Relaxed surfaces of ONaCs (P4/nmm)

Miller indices refer to the conventional cell with roughly a = 4.0 Å, c = 7.4 Å. A slab's termination, or an adsorbate's site, needn't be the most stable one. Unless it was free, the lattice is the bulk crystal's, which may come from another functional.

A (001) slab (4 Cs, 4 Na and 4 O atoms), relaxed in r2SCAN+rVV10 with the first 4 atoms held:
12
Lattice="3.8593 0 0 0 3.8593 0 0 0 29.3248" pbc="T T F"
O 2.894 2.894 12.075
Cs 0.965 0.965 13.345
Cs 2.894 2.894 15.98
O 0.965 0.965 17.25
Cs 2.894 2.894 8.058
O 0.965 0.965 9.428
Na 2.894 0.965 10.741
Na 0.965 2.894 10.741
Na 2.894 0.965 18.583
Na 0.965 2.894 18.583
O 2.894 2.894 19.897
Cs 0.965 0.965 21.267

A (001) slab (6 Cs, 6 Na and 6 O atoms), relaxed in r2SCAN+rVV10 with the first 6 atoms held:
18
Lattice="3.8593 0 0 0 3.8593 0 0 0 37.1151" pbc="T T F"
Cs 2.894 2.894 15.98
O 0.965 0.965 17.25
Na 2.894 0.965 18.558
Na 0.965 2.894 18.558
O 2.894 2.894 19.865
Cs 0.965 0.965 21.135
Cs 2.894 2.894 7.773
O 0.965 0.965 9.14
Na 2.894 0.965 10.453
Na 0.965 2.894 10.453
O 2.894 2.894 11.772
Cs 0.965 0.965 13.104
Cs 2.894 2.894 24.011
O 0.965 0.965 25.343
Na 2.894 0.965 26.662
Na 0.965 2.894 26.662
O 2.894 2.894 27.975
Cs 0.965 0.965 29.342
